Relaxed structures: R-3c GaF3(01-12) on I-42d CuBS2(101)

2 cells of GaF3(01-12) on 2 of CuBS2(101), with [2-1-10] along [010]; the film is strained by +3.0% and −1.1% in the plane and +0.3% along its normal. The learned potential PET-MAD placed the film on the substrate, for up to three pairs of terminations. DFT then relaxed up to 6 Å on each side of the interface, with the rest of the substrate held and the rest of the film rigid, and the same atoms of each slab alone.

The interface (20 B, 20 Cu, 72 F, 24 Ga and 40 S atoms), relaxed in r2SCAN+rVV10:
176
Lattice="4.9743 0 0 0 10.2938 0 0 0 57.6" pbc="T T F"
S 1.211 3.147 7.183
S 3.699 8.294 7.183
S 3.466 1.064 7.812
S 0.979 6.211 7.812
B 0.268 4.503 8
B 2.755 9.65 8
B 2.464 2.561 8.488
B 4.951 7.708 8.488
S 3.653 4.152 8.83
S 1.166 9.299 8.83
Cu 4.912 0.728 9.558
Cu 2.424 5.875 9.558
S 1.515 2.241 10.146
S 4.003 7.388 10.146
Cu 0.007 3.855 10.639
Cu 2.494 9.002 10.639
S 3.728 0.425 11.453
S 1.241 5.572 11.453
B 2.484 1.873 11.771
B 4.971 7.02 11.771
S 3.468 3.468 12.307
S 0.981 8.615 12.307
B 2.487 5.055 12.851
B 0 10.202 12.851
S 1.244 1.368 13.166
S 3.731 6.515 13.166
Cu 0 3.083 13.94
Cu 2.487 8.229 13.94
S 1.507 4.67 14.485
S 3.994 9.817 14.485
Cu 2.487 1.11 15.029
Cu 0 6.257 15.029
S 3.731 2.824 15.804
S 1.244 7.971 15.804
B 2.487 4.284 16.118
B 0 9.431 16.118
S 0.981 0.725 16.662
S 3.468 5.872 16.662
B 0 2.312 17.206
B 2.487 7.459 17.206
S 1.244 3.772 17.521
S 3.731 8.919 17.521
Cu 2.487 0.339 18.295
Cu 0 5.486 18.295
S 3.994 1.927 18.84
S 1.507 7.073 18.84
Cu 2.487 3.514 19.384
Cu 0 8.661 19.384
S 1.244 0.081 20.158
S 3.731 5.228 20.158
B 0 1.541 20.473
B 2.487 6.688 20.473
S 0.981 3.128 21.017
S 3.468 8.275 21.017
B 0 4.716 21.561
B 2.487 9.863 21.561
S 3.731 1.029 21.876
S 1.244 6.176 21.876
Cu 2.487 2.743 22.65
Cu 0 7.89 22.65
S 3.991 4.345 23.179
S 1.514 9.459 23.206
Cu 4.926 0.709 23.756
Cu 2.476 5.915 23.755
S 1.203 2.454 24.416
S 3.758 7.601 24.558
B 0.008 3.913 24.784
B 2.5 9.067 24.843
S 3.427 0.369 25.409
S 1.019 5.478 25.411
B 2.356 1.978 25.84
B 0.04 7.077 25.993
S 3.71 3.392 26.135
S 1.238 8.568 26.257
Cu 2.732 5.328 26.837
Cu 0.058 0.092 26.923
S 1.625 1.555 27.558
Cu 2.69 7.865 27.665
S 4.403 6.606 27.782
Cu 4.805 2.623 28.022
F 3.608 9.618 28.653
F 3.552 3.873 28.855
F 1.484 8.54 29.826
F 2.024 5.962 29.887
F 2.058 0.905 30.187
F 1.336 3.547 30.164
Ga 0.502 6.996 30.308
Ga 3.028 9.617 30.392
Ga 0.47 1.905 30.462
Ga 2.982 4.382 30.515
F 3.943 7.986 30.736
F 4.509 5.46 30.783
F 4.592 0.286 30.87
F 3.885 2.813 31.103
F 1.09 7.17 32.123
F 1.143 2.023 32.239
F 2.372 4.683 32.241
F 2.434 9.644 32.185
F 3.954 1.173 33.523
F 4.569 3.762 33.542
F 3.969 6.328 33.522
F 4.582 8.899 33.518
Ga 0.532 2.174 33.985
Ga 3.028 4.754 33.997
Ga 0.546 7.321 33.952
Ga 3.024 9.894 33.968
F 1.473 0.595 34.442
F 2.084 3.18 34.433
F 1.473 5.742 34.442
F 2.084 8.327 34.433
F 4.877 2.334 35.737
F 3.673 4.918 35.734
F 4.877 7.481 35.737
F 3.673 10.065 35.734
F 1.477 4.096 37.046
F 1.477 9.243 37.046
F 2.092 1.527 37.054
F 2.092 6.674 37.054
Ga 0.543 2.532 37.513
Ga 3.026 5.096 37.503
Ga 0.543 7.679 37.513
Ga 3.026 10.243 37.503
F 4.571 0.965 37.977
F 3.96 3.527 37.986
F 4.571 6.112 37.977
F 3.96 8.674 37.986
F 2.39 0.119 39.281
F 1.186 2.703 39.277
F 2.39 5.265 39.281
F 1.186 7.85 39.277
F 3.965 1.881 40.59
F 4.579 4.458 40.597
F 3.965 7.028 40.59
F 4.579 9.605 40.597
Ga 0.538 2.881 41.046
Ga 0.538 8.028 41.046
Ga 3.03 0.317 41.056
Ga 3.03 5.464 41.056
F 1.473 1.312 41.529
F 2.084 3.897 41.52
F 1.473 6.458 41.529
F 2.084 9.043 41.52
F 3.673 0.488 42.821
F 4.877 3.05 42.824
F 3.673 5.635 42.821
F 4.877 8.197 42.824
F 2.092 2.243 44.14
F 1.477 4.813 44.133
F 2.092 7.39 44.14
F 1.477 9.96 44.133
Ga 3.034 0.66 44.551
Ga 0.549 3.239 44.629
Ga 3.034 5.806 44.551
Ga 0.549 8.386 44.629
F 4.565 1.664 45.052
F 3.971 4.241 45.051
F 4.565 6.811 45.052
F 3.971 9.388 45.051
F 2.338 0.803 46.285
F 2.338 5.95 46.285
F 1.124 3.384 46.443
F 1.124 8.531 46.443
F 4.047 2.452 47.749
F 4.614 5.132 47.716
F 4.047 7.599 47.749
F 4.614 10.279 47.716
Ga 3.046 0.93 47.977
Ga 3.046 6.077 47.977
Ga 0.6 3.532 48.313
Ga 0.6 8.679 48.313
F 2.207 4.576 48.617
F 2.207 9.723 48.617
F 1.672 1.958 48.664
F 1.672 7.105 48.664
F 4.95 3.678 49.935
F 4.95 8.825 49.935

The strained slab of R-3c GaF3(01-12) alone (72 F and 24 Ga atoms), relaxed in r2SCAN+rVV10:
96
Lattice="4.9743 0 0 0 10.2938 0 0 0 34.56" pbc="T T F"
F 3.869 4.037 6.625
F 3.868 9.185 6.626
F 2.174 0.608 7.894
F 1.64 3.138 7.947
F 2.175 5.755 7.895
F 1.64 8.284 7.948
Ga 3.248 4.181 8.248
Ga 3.249 9.327 8.249
Ga 0.803 1.637 8.585
Ga 0.804 6.783 8.586
F 4.776 0.113 8.813
F 4.207 2.579 8.843
F 4.775 5.26 8.814
F 4.21 7.726 8.843
F 2.72 4.331 10.117
F 2.719 9.477 10.118
F 1.514 1.757 10.278
F 1.513 6.902 10.28
F 4.253 0.902 11.507
F 4.846 3.471 11.507
F 4.254 6.05 11.509
F 4.846 8.618 11.507
Ga 3.294 4.478 11.93
Ga 3.294 9.625 11.929
Ga 0.812 1.907 12.007
Ga 0.813 7.054 12.008
F 1.752 0.326 12.442
F 2.364 2.911 12.433
F 1.752 5.473 12.442
F 2.364 8.058 12.433
F 0.182 2.065 13.737
F 3.953 4.649 13.734
F 0.182 7.212 13.737
F 3.953 9.796 13.734
F 1.757 3.828 15.046
F 1.757 8.974 15.046
F 2.372 1.258 15.053
F 2.372 6.405 15.053
Ga 0.822 2.264 15.513
Ga 3.305 4.827 15.503
Ga 0.822 7.41 15.513
Ga 3.305 9.974 15.503
F 4.851 0.696 15.976
F 4.24 3.258 15.985
F 4.851 5.843 15.976
F 4.24 8.405 15.985
F 1.466 2.434 17.277
F 2.67 4.997 17.28
F 1.466 7.581 17.277
F 2.67 10.144 17.28
F 4.244 1.612 18.589
F 4.859 4.19 18.596
F 4.244 6.759 18.589
F 4.859 9.337 18.596
Ga 0.818 2.612 19.046
Ga 0.818 7.759 19.046
Ga 3.31 0.048 19.056
Ga 3.31 5.195 19.056
F 1.752 1.043 19.528
F 2.364 3.628 19.519
F 1.752 6.19 19.528
F 2.364 8.775 19.519
F 3.953 0.219 20.82
F 0.182 2.782 20.823
F 3.953 5.366 20.82
F 0.182 7.928 20.823
F 2.372 1.975 22.14
F 1.757 4.544 22.132
F 2.372 7.122 22.14
F 1.757 9.691 22.132
Ga 3.314 0.391 22.551
Ga 0.829 2.971 22.628
Ga 3.314 5.538 22.551
Ga 0.829 8.118 22.628
F 4.844 1.395 23.051
F 4.251 3.973 23.05
F 4.844 6.542 23.051
F 4.251 9.12 23.05
F 2.617 0.534 24.285
F 2.617 5.681 24.285
F 1.404 3.115 24.442
F 1.404 8.262 24.442
F 4.327 2.183 25.748
F 4.893 4.864 25.716
F 4.327 7.33 25.748
F 4.893 10.011 25.716
Ga 3.325 0.662 25.976
Ga 3.325 5.809 25.976
Ga 0.88 3.263 26.313
Ga 0.88 8.41 26.313
F 2.486 4.307 26.616
F 2.486 9.454 26.616
F 1.951 1.69 26.663
F 1.951 6.836 26.663
F 0.256 3.41 27.934
F 0.256 8.557 27.934

The interface (20 B, 20 Cu, 72 F, 24 Ga and 40 S atoms), relaxed in r2SCAN+rVV10:
176
Lattice="4.9743 0 0 0 10.2938 0 0 0 56" pbc="T T F"
S 4.327 5.088 6.509
S 1.839 10.235 6.509
Cu 2.574 3.954 6.66
Cu 0.087 9.101 6.66
Cu 0.241 1.209 7.481
Cu 2.728 6.356 7.481
S 1.191 3.138 8.03
S 3.678 8.284 8.03
B 4.929 4.648 8.276
B 2.442 9.795 8.276
S 3.47 1.075 8.847
S 0.982 6.222 8.847
B 2.497 2.661 9.408
B 0.01 7.808 9.408
S 3.721 4.126 9.718
S 1.234 9.273 9.718
Cu 4.962 0.695 10.49
Cu 2.475 5.842 10.49
S 1.515 2.265 11.034
S 4.002 7.412 11.034
Cu 0 3.853 11.577
Cu 2.487 9 11.577
S 3.731 0.42 12.352
S 1.244 5.567 12.352
B 2.487 1.881 12.666
B 0 7.027 12.666
S 3.468 3.468 13.21
S 0.981 8.615 13.21
B 2.487 5.055 13.755
B 0 10.202 13.755
S 1.244 1.368 14.069
S 3.731 6.515 14.069
Cu 0 3.083 14.844
Cu 2.487 8.229 14.844
S 1.507 4.67 15.388
S 3.994 9.817 15.388
Cu 2.487 1.11 15.932
Cu 0 6.257 15.932
S 3.731 2.824 16.707
S 1.244 7.971 16.707
B 2.487 4.284 17.021
B 0 9.431 17.021
S 0.981 0.725 17.565
S 3.468 5.872 17.565
B 0 2.312 18.11
B 2.487 7.459 18.11
S 1.244 3.772 18.424
S 3.731 8.919 18.424
Cu 2.487 0.339 19.198
Cu 0 5.486 19.198
S 3.994 1.927 19.743
S 1.507 7.073 19.743
Cu 2.487 3.514 20.287
Cu 0 8.661 20.287
S 1.244 0.081 21.062
S 3.731 5.228 21.062
B 0 1.541 21.376
B 2.487 6.688 21.376
S 0.981 3.128 21.92
S 3.468 8.275 21.92
B 2.492 9.885 22.45
B 4.965 4.709 22.483
S 3.736 1.041 22.782
S 1.236 6.17 22.788
Cu 2.479 2.75 23.556
Cu 0.006 7.896 23.599
S 3.985 4.321 24.142
S 1.514 9.543 24.053
Cu 4.966 0.814 24.669
Cu 2.431 5.863 24.673
S 1.247 2.527 25.432
S 3.622 7.608 25.35
B 2.493 9.219 25.69
B 0.01 4.01 25.808
B 0.249 7.27 26.128
S 3.542 0.387 26.359
S 0.962 5.566 26.376
B 2.531 1.975 26.768
S 1.174 8.651 26.913
S 3.667 3.533 27.242
F 1.783 1.648 27.972
F 2.787 6.605 28.335
F 0.856 4.741 29.378
F 0.245 7.327 29.47
F 0.745 9.894 29.464
F 0.103 2.061 29.643
Ga 4.264 3.738 29.697
F 3.26 0.086 29.836
Ga 1.875 6.311 29.82
Ga 1.714 1.168 29.874
Ga 4.3 8.82 30.014
F 2.689 2.713 30.185
F 3.341 5.202 30.367
F 2.749 7.967 30.478
F 4.884 3.606 31.605
F 1.26 6.189 31.623
F 1.294 0.966 31.672
F 0.021 8.819 31.714
F 3.415 1.88 32.974
F 2.787 4.445 32.995
F 3.426 7.032 32.989
F 2.828 9.609 32.973
Ga 4.363 3.47 33.396
Ga 1.868 6.025 33.412
Ga 1.878 0.89 33.453
Ga 4.359 8.604 33.468
F 0.933 2.456 33.891
F 0.322 5.041 33.9
F 0.933 7.603 33.891
F 0.322 10.188 33.9
F 2.522 0.718 35.191
F 3.726 3.302 35.195
F 2.522 5.865 35.191
F 3.726 8.449 35.195
F 0.326 1.54 36.504
F 0.941 4.109 36.511
F 0.326 6.687 36.504
F 0.941 9.256 36.511
Ga 1.874 0.54 36.96
Ga 4.366 3.104 36.97
Ga 1.874 5.687 36.96
Ga 4.366 8.251 36.97
F 2.809 2.109 37.443
F 3.42 4.671 37.434
F 2.809 7.256 37.443
F 3.42 9.818 37.434
F 1.239 0.371 38.738
F 0.035 2.933 38.735
F 1.239 5.517 38.738
F 0.035 8.08 38.735
F 2.813 3.755 40.047
F 2.813 8.902 40.047
F 3.428 1.177 40.054
F 3.428 6.324 40.054
Ga 1.879 0.172 40.514
Ga 4.362 2.755 40.503
Ga 1.879 5.319 40.514
Ga 4.362 7.902 40.503
F 0.933 1.74 40.977
F 0.322 4.324 40.986
F 0.933 6.886 40.977
F 0.322 9.471 40.986
F 2.522 0.001 42.278
F 3.726 2.586 42.281
F 2.522 5.148 42.278
F 3.726 7.733 42.281
F 0.326 0.823 43.59
F 0.941 3.393 43.597
F 0.326 5.97 43.59
F 0.941 8.54 43.597
Ga 1.883 4.976 44.009
Ga 1.883 10.123 44.009
Ga 4.372 2.397 44.086
Ga 4.372 7.543 44.086
F 2.82 1.395 44.508
F 3.413 3.972 44.509
F 2.82 6.542 44.508
F 3.413 9.119 44.509
F 1.187 4.833 45.742
F 1.187 9.98 45.742
F 4.947 2.252 45.9
F 4.947 7.399 45.9
F 3.463 0.504 47.173
F 2.896 3.184 47.206
F 3.463 5.651 47.173
F 2.896 8.331 47.206
Ga 1.894 4.706 47.434
Ga 1.894 9.853 47.434
Ga 4.423 2.104 47.771
Ga 4.423 7.251 47.771
F 1.055 1.06 48.074
F 0.521 3.678 48.121
F 1.055 6.207 48.074
F 0.521 8.825 48.121
F 3.799 1.958 49.392
F 3.799 7.105 49.392
